Relaxed structures: Ca3Cd2P4

In Ca3Cd2P4, every P atom was replaced by As or Sb. Each began in the structure of Ca3Cd2P4, and the atoms and the lattice relaxed within its symmetry.

Ca3Cd2P4 (C2/m), relaxed in GAM (VASP):
{"group": "C2/m", "cell": {"a": 15.465, "b": 4.26, "c": 6.815, "beta": 113.28}, "sites": [["Ca", "2a", 0, 0, 0], ["Ca", "4i", 0.1417, 0, 0.5593], ["Cd", "4i", 0.1689, 0.5, 0.9733], ["P", "4i", 0.0028, 0.5, 0.3421], ["P", "4i", 0.2069, 0, 0.2191]]}

Ca3Cd2P4 (C2/m), relaxed in HISS (our DFT code):
{"group": "C2/m", "cell": {"a": 15.372, "b": 4.233, "c": 6.742, "beta": 113.4}, "sites": [["Ca", "2a", 0, 0, 0], ["Ca", "4i", 0.1436, 0, 0.5591], ["Cd", "4i", 0.1667, 0.5, 0.9707], ["P", "4i", 0.0036, 0.5, 0.3365], ["P", "4i", 0.2085, 0, 0.2152]]}

Ca3Cd2P4 (C2/m), relaxed in LDA (CP2K):
{"group": "C2/m", "cell": {"a": 15.014, "b": 4.138, "c": 6.6, "beta": 112.82}, "sites": [["Ca", "2a", 0, 0, 0], ["Ca", "4i", 0.1419, 0, 0.5695], ["Cd", "4i", 0.1668, 0.5, 0.974], ["P", "4i", 0.0051, 0.5, 0.3342], ["P", "4i", 0.2091, 0, 0.2261]]}

Ca3Cd2As4 (C2/m), relaxed in GAM (VASP):
{"group": "C2/m", "cell": {"a": 15.989, "b": 4.437, "c": 7.065, "beta": 112.81}, "sites": [["As", "4i", 0.007, 0.5, 0.3278], ["As", "4i", 0.2085, 0, 0.2343], ["Ca", "2a", 0, 0, 0], ["Ca", "4i", 0.1386, 0, 0.5791], ["Cd", "4i", 0.1705, 0.5, 0.9791]]}

Ca3Cd2As4 (C2/m), relaxed in HISS (our DFT code):
{"group": "C2/m", "cell": {"a": 15.729, "b": 4.361, "c": 6.969, "beta": 113.55}, "sites": [["As", "4i", 0.0071, 0.5, 0.3288], ["As", "4i", 0.2094, 0, 0.2195], ["Ca", "2a", 0, 0, 0], ["Ca", "4i", 0.1436, 0, 0.563], ["Cd", "4i", 0.1671, 0.5, 0.9714]]}

Ca3Cd2Sb4 (C2/m), relaxed in PBEsol (our DFT code):
{"group": "C2/m", "cell": {"a": 16.275, "b": 4.581, "c": 7.14, "beta": 112.73}, "sites": [["Ca", "2a", 0, 0, 0], ["Ca", "4i", 0.1345, 0, 0.5992], ["Cd", "4i", 0.1679, 0.5, 0.9852], ["Sb", "4i", 0.012, 0.5, 0.3101], ["Sb", "4i", 0.2132, 0, 0.246]]}

Ca3Cd2Sb4 (C2/m), relaxed in GAM (VASP):
{"group": "C2/m", "cell": {"a": 16.684, "b": 4.768, "c": 7.23, "beta": 112.98}, "sites": [["Ca", "2a", 0, 0, 0], ["Ca", "4i", 0.1286, 0, 0.6331], ["Cd", "4i", 0.1682, 0.5, 0.9975], ["Sb", "4i", 0.0187, 0.5, 0.3162], ["Sb", "4i", 0.2165, 0, 0.2652]]}

Ca3Cd2Sb4 (C2/m), relaxed in HSE06 (our DFT code):
{"group": "C2/m", "cell": {"a": 16.616, "b": 4.643, "c": 7.35, "beta": 113.2}, "sites": [["Ca", "2a", 0, 0, 0], ["Ca", "4i", 0.1398, 0, 0.5818], ["Cd", "4i", 0.1681, 0.5, 0.9785], ["Sb", "4i", 0.0099, 0.5, 0.3156], ["Sb", "4i", 0.2112, 0, 0.2319]]}

Ca3Cd2Sb4 (C2/m), relaxed in HISS (our DFT code):
{"group": "C2/m", "cell": {"a": 16.687, "b": 4.646, "c": 7.402, "beta": 113.74}, "sites": [["Ca", "2a", 0, 0, 0], ["Ca", "4i", 0.1421, 0, 0.5739], ["Cd", "4i", 0.1685, 0.5, 0.9759], ["Sb", "4i", 0.0088, 0.5, 0.3175], ["Sb", "4i", 0.2108, 0, 0.2259]]}

Ca3Cd2Sb4 (C2/m), relaxed in LDA (CP2K):
{"group": "C2/m", "cell": {"a": 16.142, "b": 4.532, "c": 7.083, "beta": 112.92}, "sites": [["Ca", "2a", 0, 0, 0], ["Ca", "4i", 0.1349, 0, 0.5992], ["Cd", "4i", 0.1676, 0.5, 0.984], ["Sb", "4i", 0.0128, 0.5, 0.31], ["Sb", "4i", 0.2132, 0, 0.2471]]}

Ca3Cd2As4 (C2/m), held on the lattice of Ca3Cd2P4, relaxed in r2SCAN (our DFT code):
{"group": "C2/m", "cell": {"a": 15.352, "b": 4.232, "c": 6.72, "beta": 112.98}, "sites": [["As", "4i", 0.0077, 0.5, 0.3235], ["As", "4i", 0.2114, 0, 0.2342], ["Ca", "2a", 0, 0, 0], ["Ca", "4i", 0.14, 0, 0.576], ["Cd", "4i", 0.1669, 0.5, 0.9781]]}

Ca3Cd2As4 (C2/m), held on the lattice of Ca3Cd2P4, relaxed in PBEsol (our DFT code):
{"group": "C2/m", "cell": {"a": 15.139, "b": 4.177, "c": 6.632, "beta": 112.69}, "sites": [["As", "4i", 0.0086, 0.5, 0.3206], ["As", "4i", 0.2124, 0, 0.2431], ["Ca", "2a", 0, 0, 0], ["Ca", "4i", 0.1371, 0, 0.5831], ["Cd", "4i", 0.1674, 0.5, 0.9817]]}

Ca3Cd2As4 (C2/m), held on the lattice of Ca3Cd2P4, relaxed in GAM (VASP):
{"group": "C2/m", "cell": {"a": 15.464, "b": 4.26, "c": 6.817, "beta": 113.32}, "sites": [["As", "4i", 0.0087, 0.5, 0.3251], ["As", "4i", 0.2119, 0, 0.2517], ["Ca", "2a", 0, 0, 0], ["Ca", "4i", 0.1349, 0, 0.5929], ["Cd", "4i", 0.1706, 0.5, 0.9846]]}

Ca3Cd2As4 (C2/m), held on the lattice of Ca3Cd2P4, relaxed in HSE06 (our DFT code):
{"group": "C2/m", "cell": {"a": 15.369, "b": 4.243, "c": 6.733, "beta": 113.16}, "sites": [["As", "4i", 0.0081, 0.5, 0.325], ["As", "4i", 0.2113, 0, 0.2337], ["Ca", "2a", 0, 0, 0], ["Ca", "4i", 0.1402, 0, 0.5752], ["Cd", "4i", 0.1672, 0.5, 0.9779]]}

Ca3Cd2As4 (C2/m), held on the lattice of Ca3Cd2P4, relaxed in HISS (our DFT code):
{"group": "C2/m", "cell": {"a": 15.375, "b": 4.234, "c": 6.735, "beta": 113.38}, "sites": [["As", "4i", 0.0071, 0.5, 0.3257], ["As", "4i", 0.2109, 0, 0.2304], ["Ca", "2a", 0, 0, 0], ["Ca", "4i", 0.141, 0, 0.5718], ["Cd", "4i", 0.1677, 0.5, 0.9765]]}
